Relaxed structures from a DFT study of these cases:
- an O vacancy near the interface of amorphous Al2O3 on amorphous InGa3Zn2O8
- an O vacancy with added Cl near the interface of amorphous Al2O3 on amorphous InGa3Zn2O8

They can include metastable forms and reference structures, such as a clean host or a free molecule. Learned potentials proposed many of the starting structures, and made any amorphous part.

A periodic cell (Al52ClGa30In10O157Zn20, charge +1), relaxed in r2SCAN:
270
Lattice="11 0 0 0 11 0 0 0 25.3497" pbc="T T T"
O 7.871 9.391 0.225
Ga 8.356 3.928 0.254
O 0.277 9.913 0.275
In 2.501 3.918 0.45
Zn 7.578 0.346 0.728
Zn 3.614 0.696 0.709
O 5.589 7.202 0.715
Ga 9.585 9.099 0.936
Ga 5.532 5.241 0.97
Ga 3.432 7.354 1.008
O 5.802 3.209 1.224
O 3.676 5.481 1.168
O 8.947 5.482 1.177
O 1.51 7.736 1.199
In 10.985 6.197 1.263
O 8.972 2.842 1.632
O 2.999 2.31 1.681
Zn 10.914 2.877 1.713
O 3.302 10.093 1.704
O 0.357 0.999 1.766
Zn 1.447 9.726 1.89
O 8.984 10.569 2.132
O 6.275 0.37 2.185
O 0.807 4.465 2.315
O 9.864 7.807 2.329
Ga 6.047 2.111 2.635
O 6.015 5.524 2.796
Zn 8.308 6.418 2.802
O 3.928 7.829 2.777
O 7.255 8.019 3.076
Ga 10.284 0.388 3.164
Zn 8.69 3.708 3.296
Ga 5.623 7.302 3.315
Ga 3.858 9.864 3.427
Ga 2.837 2.037 3.46
In 7.289 10.028 3.47
O 0.384 9.847 3.581
O 0.955 6.72 3.85
O 4.655 2.564 3.873
Zn 4.782 4.596 3.906
Ga 10.729 8.087 3.945
O 7.281 2.48 3.956
O 2.887 0.358 4.096
Ga 1.278 4.82 4.074
O 10.017 1.885 4.262
O 8.718 5.259 4.346
Zn 2.795 7.147 4.323
O 5.42 9.786 4.384
O 1.76 2.957 4.584
O 3.114 5.223 4.683
O 8.674 10.712 4.91
O 2.943 8.931 5.022
O 5.154 7.243 5.138
Zn 1.616 10.391 5.091
Ga 8.327 1.554 5.21
Ga 5.498 2.482 5.572
O 5.907 4.29 5.625
O 10.053 8.017 5.617
Zn 10.723 2.914 5.842
O 0.527 4.713 5.817
Ga 4.615 8.872 5.949
O 6.67 1.182 6.12
In 7.81 4.99 6.268
Zn 4.802 5.884 6.381
O 8.79 2.872 6.513
In 2.443 3.874 6.535
Zn 10.75 6.344 6.559
O 0.566 10.329 6.641
O 4.057 2.454 6.744
In 9.136 9.598 6.665
O 4.535 10.468 6.965
O 7.094 9.192 7.168
O 0.948 2.467 7.421
O 1.381 7.047 7.409
Ga 6.309 10.83 7.352
O 9.206 5.799 7.52
O 6.309 6.076 7.628
Zn 1.518 0.604 7.728
O 3.668 5.099 7.741
O 4.21 8.065 7.749
Ga 0.911 8.753 7.658
O 8.876 0.239 8.09
O 10.18 8.814 8.358
Ga 4.46 1.927 8.455
In 8.038 2.183 8.487
Ga 3.86 9.806 8.639
O 6.124 1.143 8.705
Zn 2.901 6.736 8.666
In 6.178 7.867 8.729
O 2.033 9.543 8.837
O 3.147 0.753 8.87
O 7.104 3.997 8.855
Ga 5.421 4.85 8.877
Ga 0.343 2.741 9.185
Zn 8.803 5.037 9.208
O 9.634 3.232 9.577
O 5.454 9.691 9.629
O 0.254 0.893 9.681
O 4.518 3.308 9.672
O 1.592 3.97 9.747
Ga 9.543 7.932 9.775
Ga 9.593 10.993 9.816
O 4.842 6.31 9.939
O 7.786 7.516 9.964
Zn 1.895 0.03 10.313
O 10.011 6.262 10.43
Zn 6.323 0.204 10.56
O 8.215 1.046 10.556
O 2.107 6.947 10.613
Ga 3.039 3.325 10.75
O 9.868 9.468 10.919
In 0.778 5.412 11.163
O 2.908 9.78 11.307
O 2.464 1.716 11.453
Zn 8.18 6.391 11.531
Ga 4.306 6.302 11.694
In 9.118 2.667 11.786
O 7.91 4.483 11.853
Ga 2.131 8.285 11.922
O 3.307 4.687 11.996
O 5.322 0.89 12.06
O 0.049 3.607 12.054
Zn 3.691 0.071 12.502
O 6.058 6.483 12.482
Ga 9.845 9.065 12.742
O 10.368 1.112 12.773
Ga 1.14 1.491 12.751
O 3.542 7.511 12.914
O 8.508 7.77 12.903
Al 6.74 4.889 13.104
O 0.596 8.324 13.073
Ga 6.182 1.844 13.347
O 5.58 3.579 13.292
O 0.772 5.737 13.297
O 7.99 1.73 13.435
O 2.004 0.024 13.522
Ga 6.791 8.033 13.609
Zn 3.709 3.91 13.727
Al 0.466 4.1 13.795
O 6.577 9.839 13.777
O 1.645 2.779 13.944
Cl 9.371 4.096 14.34
O 9.696 10.01 14.297
Al 0.653 7.072 14.409
Ga 9.399 0.902 14.454
O 7.175 5.512 14.649
Al 3.744 7.503 14.719
O 4.155 5.678 14.965
O 5.588 1.373 15.101
O 5.699 7.608 15.116
O 3.357 9.267 15.129
Al 2.014 10.476 15.171
Al 6.52 10.793 15.234
O 2.12 6.888 15.329
O 3.342 3.407 15.623
O 10.335 7.315 15.58
O 0.964 4.33 15.689
Al 5.806 5.778 15.673
O 10.583 1.916 15.768
Al 1.59 2.543 15.804
Al 9.922 9.104 15.824
O 8.124 0.274 15.899
Al 2.6 5.187 15.872
O 2.33 0.956 16.075
O 0.627 9.742 16.073
Al 4.846 2.648 16.204
O 8.267 8.394 16.189
Al 9.733 3.345 16.481
O 5.746 9.854 16.499
O 5.784 4.138 16.572
Al 8.883 6.724 16.559
Al 4.101 9.353 16.745
Al 6.538 8.266 16.764
O 9.016 4.982 16.894
O 8.062 2.723 16.995
O 6.908 6.404 17.097
O 4.293 7.665 17.165
Al 7.347 4.306 17.357
Al 8.026 1.052 17.494
O 2.727 5.322 17.626
O 4.408 1.886 17.696
O 2.936 10.175 17.657
O 1.622 2.62 17.778
Al 1.18 9.619 17.81
Al 2.768 1.003 17.946
O 10.308 3.359 18.218
Al 3.043 6.99 18.191
O 1.553 7.92 18.18
O 10.389 9.108 18.294
O 6.614 0.531 18.382
Al 1.437 4.342 18.424
O 9.47 0.751 18.481
O 9.109 6.839 18.536
O 6.891 8.499 18.511
O 1.026 0.248 18.611
Al 0.02 1.778 18.59
O 0.24 5.643 18.561
Al 9.578 4.949 18.889
Al 7.303 6.791 18.908
Al 10.943 7.402 18.89
O 7.597 4.806 19.061
Al 5.235 1.512 19.253
Al 9.575 10.229 19.425
Al 6.461 10.018 19.468
O 3.478 0.919 19.716
O 4.791 9.346 19.693
O 3.561 6.789 19.84
O 6.068 2.9 20.14
O 2.022 4.246 20.136
O 6.054 6.426 20.101
O 0.574 1.925 20.284
O 8.07 10.037 20.263
Al 1.095 0.172 20.521
Al 6.219 4.683 20.563
O 9.813 4.803 20.645
O 0.234 7.464 20.634
O 2.158 9.722 20.592
O 5.822 0.453 20.672
Al 5.001 7.829 20.678
Al 3.842 10.441 20.725
O 10.532 10.395 20.85
Al 3.045 5.513 20.907
Al 1.399 3.036 21.306
O 4.471 4.597 21.425
Al 6.676 1.813 21.513
Al 0.102 5.848 21.549
Al 1.795 8.161 21.556
O 6.36 8.592 21.608
O 3.669 8.234 21.906
Al 7.707 9.586 21.944
O 8.355 2.371 21.98
O 7.27 4.893 22.046
O 1.857 6.274 21.955
Al 8.961 4.241 22.161
O 1.136 0.424 22.309
O 2.767 2.485 22.32
O 0.422 3.999 22.381
O 4.004 10.943 22.513
Al 10.721 10.214 22.646
Al 4.231 3.402 22.71
O 9.839 6.051 22.777
O 9.195 9.073 22.76
O 7.208 0.13 22.873
O 5.719 2.467 22.865
O 0.894 8.833 23.043
Al 2.592 0.847 23.099
O 5.073 6.414 23.389
Al 8.549 1.409 23.489
Al 6.646 5.787 23.46
Al 4.29 7.938 23.506
Al 9.316 7.487 23.585
Al 5.473 10.834 23.55
O 10.043 0.514 23.896
O 9.31 3.78 23.962
Al 0.075 3.989 24.09
O 7.644 7.13 24.062
O 5.471 9.165 24.15
O 4.119 3.517 24.461
O 2.955 8.032 24.645
O 2.163 0.573 24.742
Al 5.771 2.619 24.799
O 6.689 4.602 24.838
Al 1.128 8.396 24.796
O 5.174 0.892 24.919
O 7.589 1.94 24.889
O 0.967 5.195 24.991
O 10.345 7.708 25.007
O 0.565 2.622 25.093
Al 6.652 8.219 25.093
Al 0.453 0.777 25.259

A periodic cell (Al52ClGa30In10O157Zn20, charge +1), relaxed in HSE06:
270
Lattice="11 0 0 0 11 0 0 0 25.3497" pbc="T T T"
Ga 8.359 3.94 0.234
O 7.861 9.37 0.212
O 0.264 9.906 0.27
In 2.522 3.912 0.407
Zn 7.527 0.308 0.704
Zn 3.576 0.699 0.683
O 5.593 7.201 0.664
Ga 5.537 5.251 0.945
Ga 9.576 9.091 0.92
Ga 3.437 7.347 0.979
O 3.681 5.478 1.117
O 8.941 5.498 1.144
O 5.794 3.201 1.202
In 10.973 6.198 1.239
O 1.511 7.725 1.171
O 8.979 2.869 1.608
O 0.335 0.999 1.736
O 2.968 2.324 1.671
Zn 10.929 2.888 1.669
O 3.281 10.118 1.724
Zn 1.434 9.713 1.874
O 8.971 10.549 2.133
O 6.28 0.375 2.202
O 0.742 4.493 2.344
O 9.87 7.806 2.317
Ga 6.053 2.12 2.622
O 3.934 7.829 2.743
O 5.991 5.541 2.773
Zn 8.3 6.427 2.772
Ga 10.273 0.399 3.128
O 7.245 8.023 3.075
Zn 8.69 3.7 3.282
Ga 5.615 7.314 3.316
Ga 3.857 9.896 3.432
Ga 2.837 2.054 3.456
In 7.289 10.024 3.468
O 0.371 9.86 3.571
O 4.658 2.58 3.857
Zn 4.777 4.61 3.9
O 0.95 6.749 3.881
Ga 10.715 8.103 3.94
O 7.278 2.484 3.95
O 2.893 0.385 4.111
Ga 1.264 4.843 4.075
O 10.005 1.861 4.269
O 8.695 5.263 4.319
Zn 2.802 7.16 4.287
O 5.42 9.769 4.372
O 1.764 2.979 4.578
O 3.106 5.234 4.675
O 8.626 10.709 4.936
O 2.952 8.944 4.995
O 5.135 7.241 5.136
Zn 1.608 10.382 5.069
Ga 8.311 1.552 5.209
Ga 5.489 2.494 5.558
O 5.908 4.3 5.62
O 10.031 8.053 5.608
Zn 10.715 2.924 5.844
O 0.524 4.722 5.816
Ga 4.607 8.873 5.938
O 6.649 1.196 6.119
In 7.81 4.993 6.223
Zn 4.81 5.887 6.403
O 8.773 2.875 6.508
In 2.442 3.895 6.518
Zn 10.742 6.37 6.54
O 4.054 2.482 6.735
In 9.113 9.606 6.677
O 0.603 10.345 6.655
O 4.536 10.458 6.962
O 7.09 9.208 7.189
O 0.954 2.501 7.434
O 1.343 7.084 7.419
Ga 6.3 10.844 7.356
O 9.187 5.791 7.474
Zn 1.52 0.64 7.724
O 3.646 5.114 7.748
O 6.308 6.062 7.653
Ga 0.9 8.789 7.691
O 4.213 8.063 7.756
O 8.867 0.259 8.105
Ga 4.453 1.943 8.438
O 10.164 8.848 8.375
In 8.039 2.204 8.492
Ga 3.865 9.808 8.637
O 6.12 1.167 8.697
Zn 2.865 6.742 8.652
In 6.169 7.875 8.725
O 3.15 0.756 8.85
O 7.108 3.997 8.933
Ga 5.433 4.857 8.915
O 2.049 9.525 8.876
Ga 0.349 2.736 9.201
Zn 8.814 5.044 9.17
O 9.645 3.24 9.565
O 5.462 9.72 9.615
O 0.263 0.89 9.681
O 4.491 3.311 9.658
Ga 9.592 0.015 9.825
O 1.589 3.949 9.811
Ga 9.522 7.977 9.798
O 4.917 6.307 10.002
O 7.767 7.56 9.966
Zn 1.934 0.038 10.317
O 9.979 6.289 10.408
Zn 6.301 0.256 10.565
O 8.223 1.079 10.569
O 2.108 6.909 10.592
Ga 3.048 3.302 10.79
O 9.825 9.495 10.947
In 0.722 5.413 11.12
O 2.964 9.782 11.314
O 2.451 1.694 11.479
Zn 8.117 6.431 11.512
Ga 4.373 6.263 11.745
In 9.123 2.652 11.806
O 7.962 4.526 11.945
Ga 2.193 8.264 11.868
O 3.446 4.625 12.03
O 5.34 0.973 12.096
O 10.985 3.625 12.061
Zn 3.742 0.051 12.536
O 6.098 6.47 12.594
O 10.38 1.073 12.818
Ga 1.158 1.402 12.808
Ga 9.85 9.08 12.778
O 3.564 7.483 12.923
O 8.47 7.803 12.923
O 0.615 8.309 12.962
Al 6.859 4.939 13.228
O 0.878 5.692 13.22
Ga 6.229 1.862 13.414
O 8.036 1.765 13.481
O 5.733 3.639 13.513
Ga 6.762 8.107 13.644
O 2.05 10.966 13.555
Zn 3.821 3.964 13.783
Al 0.501 4.083 13.764
O 6.521 9.893 13.808
O 1.605 2.732 13.954
Al 0.725 7.062 14.266
Cl 9.397 4.163 14.376
O 9.682 9.971 14.371
Ga 9.401 0.878 14.516
O 7.31 5.699 14.791
Al 3.749 7.506 14.765
O 4.159 5.679 15
O 5.566 1.361 15.128
O 5.695 7.607 15.143
O 3.413 9.266 15.139
Al 2.051 10.432 15.215
O 2.107 6.88 15.292
O 10.295 7.227 15.265
Al 6.48 10.79 15.302
O 3.331 3.406 15.613
O 0.954 4.332 15.648
Al 8.724 6.437 15.719
O 10.527 1.964 15.793
Al 1.555 2.544 15.804
Al 5.753 5.824 15.792
O 8.079 0.293 15.933
Al 2.565 5.186 15.876
Al 9.945 8.954 15.858
O 0.652 9.626 16.038
O 2.276 0.953 16.071
O 8.268 8.176 16.078
Al 4.834 2.654 16.212
Al 9.708 3.406 16.545
O 5.808 4.126 16.532
O 5.769 9.786 16.55
Al 6.626 8.222 16.813
Al 4.114 9.298 16.793
O 8.966 5.099 16.907
O 8.061 2.782 17.045
O 4.153 7.591 17.113
O 6.728 6.372 17.234
Al 7.323 4.372 17.418
Al 7.995 1.095 17.52
O 2.627 5.302 17.624
O 2.895 10.16 17.595
O 4.381 1.883 17.688
O 1.59 2.608 17.762
Al 1.147 9.589 17.785
Al 2.739 0.989 17.924
O 10.345 3.428 18.237
Al 2.932 6.963 18.197
O 1.47 7.925 18.245
O 10.287 9.087 18.181
O 6.596 0.538 18.404
Al 1.315 4.336 18.425
O 9.467 0.789 18.459
O 6.957 8.518 18.53
O 0.989 0.216 18.581
Al 0.012 1.788 18.571
O 0.182 5.683 18.578
Al 9.534 5.032 19.01
Al 7.332 6.812 18.986
Al 10.833 7.404 18.978
O 7.584 4.753 19.122
O 9.079 6.822 19.094
Al 5.208 1.486 19.243
Al 9.568 10.248 19.368
Al 6.452 9.977 19.54
O 4.741 9.33 19.593
O 3.443 0.892 19.683
O 3.533 6.766 19.817
O 1.978 4.25 20.122
O 6.033 6.411 20.126
O 6.036 2.864 20.151
O 0.582 1.903 20.259
O 8.09 10.163 20.259
Al 1.103 0.149 20.485
Al 6.21 4.66 20.558
Al 4.967 7.82 20.604
O 2.168 9.713 20.595
O 5.751 0.419 20.676
O 9.879 4.678 20.715
O 0.283 7.441 20.692
Al 3.848 10.424 20.697
O 10.555 10.332 20.787
Al 3.037 5.489 20.894
Al 1.402 3.015 21.286
O 4.457 4.566 21.414
O 6.364 8.706 21.401
Al 6.658 1.772 21.502
Al 1.805 8.142 21.549
Al 0.146 5.799 21.588
O 3.691 8.232 21.871
Al 7.726 9.613 21.901
O 8.331 2.346 21.974
O 7.262 4.864 22.044
O 1.902 6.258 21.986
Al 8.934 4.191 22.16
O 1.103 0.415 22.276
O 2.777 2.434 22.276
O 0.527 3.993 22.419
O 3.98 10.915 22.502
Al 10.722 10.194 22.599
Al 4.227 3.356 22.68
O 9.193 9.063 22.722
O 7.197 0.126 22.848
O 9.87 6.019 22.801
O 5.707 2.417 22.863
O 0.899 8.835 23.038
Al 2.565 0.813 23.063
Al 6.647 5.776 23.439
O 5.091 6.427 23.354
Al 8.539 1.399 23.481
Al 9.334 7.478 23.549
Al 4.285 7.932 23.476
Al 5.458 10.837 23.514
O 10.031 0.494 23.871
O 9.315 3.738 23.944
O 7.65 7.134 23.998
Al 0.077 3.977 24.084
O 5.498 9.152 24.067
O 4.117 3.485 24.43
O 2.965 8.047 24.63
O 2.14 0.557 24.709
Al 5.764 2.585 24.787
O 6.695 4.61 24.83
Al 1.125 8.402 24.782
O 5.169 0.857 24.919
O 7.576 1.916 24.879
O 0.961 5.162 25.017
O 10.339 7.713 24.988
Al 6.655 8.207 25.036
O 0.561 2.606 25.077
Al 0.433 0.765 25.228

A periodic cell (Al52ClGa30In10O157Zn20, charge +1), relaxed in HSE06:
270
Lattice="11 0 0 0 11 0 0 0 25.3497" pbc="T T T"
Ga 8.362 3.946 0.24
O 7.861 9.382 0.231
O 0.279 9.928 0.289
In 2.535 3.913 0.395
Zn 7.507 0.318 0.692
Zn 3.594 0.697 0.668
O 5.603 7.204 0.691
Ga 9.583 9.112 0.927
Ga 5.541 5.254 0.953
Ga 3.44 7.347 0.986
O 3.685 5.478 1.127
O 5.798 3.209 1.204
O 8.945 5.503 1.154
In 10.976 6.211 1.237
O 1.516 7.736 1.189
O 8.983 2.873 1.615
O 0.352 1.02 1.747
O 2.98 2.324 1.661
Zn 10.931 2.905 1.664
O 3.29 10.129 1.728
Zn 1.446 9.72 1.885
O 8.973 10.566 2.135
O 6.266 0.379 2.198
O 0.732 4.507 2.349
O 9.866 7.818 2.322
Ga 6.042 2.124 2.622
O 5.985 5.532 2.787
Zn 8.306 6.435 2.771
O 3.934 7.83 2.751
Ga 10.277 0.413 3.122
O 7.242 8.018 3.093
Zn 8.678 3.704 3.281
Ga 5.613 7.304 3.322
Ga 2.822 2.048 3.439
Ga 3.862 9.898 3.434
In 7.278 10.023 3.446
O 0.367 9.868 3.574
O 7.268 2.485 3.949
O 4.643 2.576 3.856
Zn 4.755 4.605 3.898
O 0.936 6.75 3.904
Ga 10.712 8.113 3.938
O 2.897 0.387 4.114
Ga 1.25 4.841 4.078
O 9.989 1.849 4.286
O 8.684 5.264 4.321
Zn 2.791 7.158 4.277
O 5.418 9.767 4.383
O 1.756 2.974 4.569
O 3.091 5.233 4.688
O 8.587 10.702 4.933
O 2.946 8.938 4.992
O 5.133 7.226 5.145
Zn 1.611 10.383 5.063
Ga 8.285 1.544 5.207
Ga 5.447 2.482 5.564
O 5.869 4.284 5.627
O 10.014 8.046 5.603
Zn 10.687 2.911 5.842
O 0.5 4.703 5.815
Ga 4.596 8.856 5.938
O 6.618 1.193 6.121
In 7.772 4.985 6.201
Zn 4.769 5.877 6.411
O 8.737 2.874 6.51
In 2.418 3.877 6.511
Zn 10.706 6.35 6.516
In 9.05 9.572 6.647
O 0.6 10.34 6.641
O 4.018 2.456 6.748
O 4.493 10.434 6.973
O 7.03 9.178 7.174
Ga 6.261 10.827 7.335
O 0.931 2.485 7.426
O 1.288 7.068 7.421
O 9.144 5.795 7.459
Zn 1.517 0.629 7.704
O 6.275 6.017 7.66
Ga 0.865 8.782 7.663
O 3.61 5.091 7.762
O 4.177 8.026 7.755
O 8.82 0.233 8.037
O 10.125 8.872 8.365
Ga 4.407 1.913 8.454
In 7.992 2.168 8.469
Ga 3.829 9.768 8.644
O 6.072 1.135 8.691
Zn 2.801 6.712 8.652
In 6.129 7.84 8.719
O 3.105 0.729 8.876
Ga 5.394 4.819 8.922
O 2.016 9.479 8.872
O 7.07 3.955 8.983
Zn 8.777 5.008 9.135
Ga 0.319 2.695 9.188
O 0.212 0.848 9.649
O 9.614 3.208 9.551
O 5.418 9.671 9.63
O 4.438 3.279 9.68
Ga 9.56 10.932 9.746
O 1.543 3.901 9.839
Ga 9.512 7.917 9.752
O 7.751 7.527 9.93
O 4.911 6.271 10.016
Zn 1.855 10.989 10.31
O 9.956 6.236 10.377
Zn 6.261 0.218 10.549
O 8.196 1.009 10.487
O 2.05 6.839 10.592
Ga 2.997 3.253 10.821
O 9.827 9.429 10.912
In 0.665 5.346 11.158
O 2.889 9.741 11.307
O 2.346 1.665 11.523
Zn 8.071 6.386 11.46
In 9.082 2.616 11.711
Ga 4.398 6.214 11.758
Ga 2.183 8.194 11.851
O 5.199 0.951 12.021
O 8.015 4.496 11.976
O 3.411 4.598 12.048
O 10.945 3.542 12.105
Zn 3.606 0.056 12.504
O 6.117 6.426 12.601
Ga 9.883 8.939 12.717
O 10.262 0.988 12.775
Ga 1.044 1.377 12.859
O 3.575 7.447 12.906
O 8.466 7.738 12.875
O 0.621 8.224 12.958
O 7.836 1.598 13.202
Ga 6.062 1.859 13.325
Al 6.921 4.92 13.252
O 0.72 5.626 13.26
O 5.74 3.659 13.502
Ga 6.805 8.1 13.641
O 1.961 10.933 13.567
Al 0.394 4.022 13.846
Zn 3.844 4.046 13.808
O 6.603 9.903 13.801
O 1.416 2.632 14.091
Ga 9.033 0.568 14.154
Al 0.701 7.008 14.294
O 9.665 9.835 14.312
Cl 9.311 3.633 14.491
Al 3.76 7.5 14.748
O 7.403 5.694 14.784
O 4.194 5.696 15.025
O 5.507 1.374 15.074
O 5.736 7.61 15.126
O 3.425 9.262 15.126
Al 2.072 10.461 15.237
O 2.123 6.863 15.26
O 10.294 7.208 15.313
Al 6.415 10.818 15.28
O 3.327 3.438 15.588
O 0.924 4.372 15.687
O 8.052 0.368 15.815
Al 5.811 5.823 15.777
Al 8.703 6.477 15.819
Al 1.542 2.535 15.936
Al 2.556 5.191 15.909
Al 9.988 8.942 15.888
O 0.672 9.643 16.039
O 2.381 0.968 16.093
O 8.285 8.234 16.095
Al 4.833 2.683 16.197
O 10.812 1.991 16.425
O 5.873 4.126 16.509
O 5.769 9.8 16.53
Al 9.827 3.444 16.7
Al 6.631 8.243 16.806
Al 4.122 9.293 16.779
O 9.025 5.1 16.905
O 8.15 2.793 17.14
O 4.201 7.595 17.124
O 6.817 6.39 17.191
Al 7.381 4.359 17.434
Al 8.064 1.093 17.481
O 2.649 5.331 17.648
O 2.944 10.165 17.609
O 4.468 1.905 17.68
O 1.78 2.674 17.85
Al 1.19 9.613 17.79
Al 2.814 1.018 17.949
Al 2.975 6.979 18.229
O 10.323 9.096 18.172
O 1.522 7.959 18.26
O 6.649 0.531 18.35
Al 0.066 1.789 18.381
O 10.44 3.526 18.391
O 9.478 0.753 18.462
Al 1.338 4.354 18.494
O 6.957 8.528 18.515
O 1.044 0.229 18.562
O 0.235 5.747 18.622
Al 7.366 6.83 18.989
Al 10.88 7.446 19.001
O 7.621 4.806 19.126
Al 9.592 5.083 19.068
O 9.112 6.867 19.093
Al 5.278 1.512 19.234
Al 9.578 10.242 19.375
Al 6.489 10.028 19.484
O 4.806 9.348 19.648
O 3.543 0.901 19.673
O 3.562 6.794 19.855
O 6.08 2.905 20.142
O 6.058 6.438 20.119
O 0.61 1.919 20.188
O 1.99 4.299 20.182
O 8.099 10.083 20.26
Al 1.083 0.191 20.465
Al 6.234 4.695 20.568
O 2.175 9.759 20.601
O 5.861 0.456 20.654
O 0.308 7.482 20.721
Al 5.009 7.84 20.658
Al 3.856 10.434 20.699
O 9.885 4.754 20.771
O 10.56 10.341 20.791
Al 3.056 5.522 20.939
Al 1.39 3.01 21.273
O 4.487 4.593 21.428
Al 6.697 1.818 21.497
Al 0.175 5.834 21.628
Al 1.823 8.182 21.57
O 6.371 8.646 21.551
O 3.696 8.276 21.892
Al 7.733 9.599 21.922
O 8.359 2.368 21.994
O 1.923 6.298 22.031
O 7.281 4.892 22.06
Al 8.953 4.215 22.192
O 1.099 0.461 22.265
O 2.79 2.448 22.261
O 0.534 3.99 22.429
O 4.013 10.95 22.486
Al 10.735 10.217 22.603
Al 4.239 3.362 22.669
O 9.214 9.078 22.742
O 7.226 0.123 22.872
O 5.729 2.436 22.857
O 9.917 6.044 22.861
Al 2.576 0.831 23.044
O 0.923 8.879 23.059
O 5.093 6.451 23.378
Al 8.549 1.396 23.489
Al 6.651 5.8 23.452
Al 4.294 7.962 23.493
Al 5.481 10.847 23.515
Al 9.342 7.5 23.575
O 10.047 0.508 23.886
O 9.328 3.763 23.966
O 7.661 7.145 24.029
Al 0.089 3.996 24.091
O 5.483 9.18 24.124
O 4.128 3.493 24.422
O 2.969 8.057 24.646
O 2.156 0.567 24.695
Al 5.777 2.605 24.78
O 6.697 4.619 24.834
Al 1.136 8.426 24.796
O 5.191 0.875 24.916
O 7.589 1.935 24.883
O 0.978 5.176 25.028
O 10.351 7.741 25.01
O 0.579 2.622 25.085
Al 6.654 8.217 25.056
Al 0.452 0.78 25.231
